Relaxed structures: In0.8125Al0.125Ga0.0625As/In0.25Al0.75As0.3125Sb0.6875 on In0.875Al0.125As(001)

Each layer is strained to the substrate's lattice, and an alloy is one quasirandom cell.

A superlattice of the two layers (Al21As30GaIn26Sb18), relaxed in r2SCAN:
96
Lattice="8.5334 0 0 0 8.5334 0 0 0 36.3952" pbc="T T T"
In 8.49 4.282 0.742
In 4.266 0.011 0.796
In 8.52 8.52 0.777
Al 4.277 4.269 0.858
As 2.192 4.249 2.187
As 2.119 0.024 2.289
As 6.315 4.361 2.27
As 6.4 8.44 2.332
In 6.39 2.146 3.737
In 2.134 6.38 3.73
Al 6.383 6.39 3.717
In 2.131 2.162 3.796
As 4.367 6.398 5.142
As 8.419 6.388 5.129
As 4.288 2.134 5.29
As 8.501 2.14 5.284
In 4.308 4.313 6.742
In 8.485 4.314 6.744
In 4.303 8.485 6.743
In 8.484 8.482 6.747
As 2.131 4.279 8.199
As 2.137 8.523 8.221
As 6.396 4.368 8.327
As 6.384 8.425 8.348
In 2.152 2.148 9.74
In 6.385 2.143 9.746
In 2.149 6.389 9.737
Ga 6.381 6.38 9.752
As 8.434 6.398 11.122
As 8.526 2.13 11.242
As 4.363 6.309 11.194
As 4.279 2.226 11.308
Al 4.302 4.304 12.652
In 8.497 4.306 12.702
In 4.315 8.496 12.685
In 8.482 8.489 12.703
As 2.258 4.297 14.035
As 6.271 4.377 14.149
As 2.139 8.513 14.138
As 6.392 8.432 14.292
In 2.186 2.161 15.584
In 6.36 2.181 15.625
In 2.186 6.379 15.638
Al 6.36 6.36 15.638
As 8.44 6.293 16.994
As 0.016 2.236 17.059
As 4.377 6.405 17.146
As 4.265 2.123 17.21
Al 0.005 4.277 18.414
Al 4.28 4.275 18.465
Al 4.354 8.521 18.509
In 8.475 8.518 18.461
As 6.323 0.006 19.954
Sb 2.126 4.27 20.013
Sb 6.425 4.253 19.971
Sb 2.215 8.532 20.075
In 6.394 2.021 21.618
Al 2.142 2.148 21.615
Al 2.125 6.387 21.584
In 6.404 6.505 21.59
Sb 4.161 6.432 23.213
Sb 0.097 2.089 23.282
Sb 4.175 2.098 23.29
Sb 0.105 6.439 23.254
Al 4.241 4.303 24.73
Al 0.043 4.277 24.771
Al 0.167 8.517 24.892
Al 4.126 8.491 24.855
Sb 6.384 4.384 26.24
Sb 6.397 8.422 26.239
Sb 2.17 4.275 26.358
As 2.167 8.5 26.375
Al 2.252 2.012 27.774
In 6.288 2.136 27.836
Al 6.388 6.406 27.933
Al 2.157 6.495 27.851
As 0.032 6.383 29.193
As 4.141 2.089 29.35
Sb 0.113 2.174 29.286
As 4.241 6.44 29.263
Al 4.184 4.284 30.574
Al 0.084 4.411 30.662
Al 4.288 8.513 30.707
In 8.499 8.433 30.868
Sb 6.376 4.288 32.023
As 6.238 8.511 32.188
Sb 2.163 4.306 32.3
Sb 2.274 8.518 32.437
In 6.34 2.095 33.731
In 6.295 6.434 33.779
Al 2.172 2.182 33.911
Al 2.195 6.37 33.944
Sb 0.017 2.118 35.406
Sb 0.021 6.418 35.385
Sb 4.235 2.248 35.553
Sb 4.21 6.299 35.597
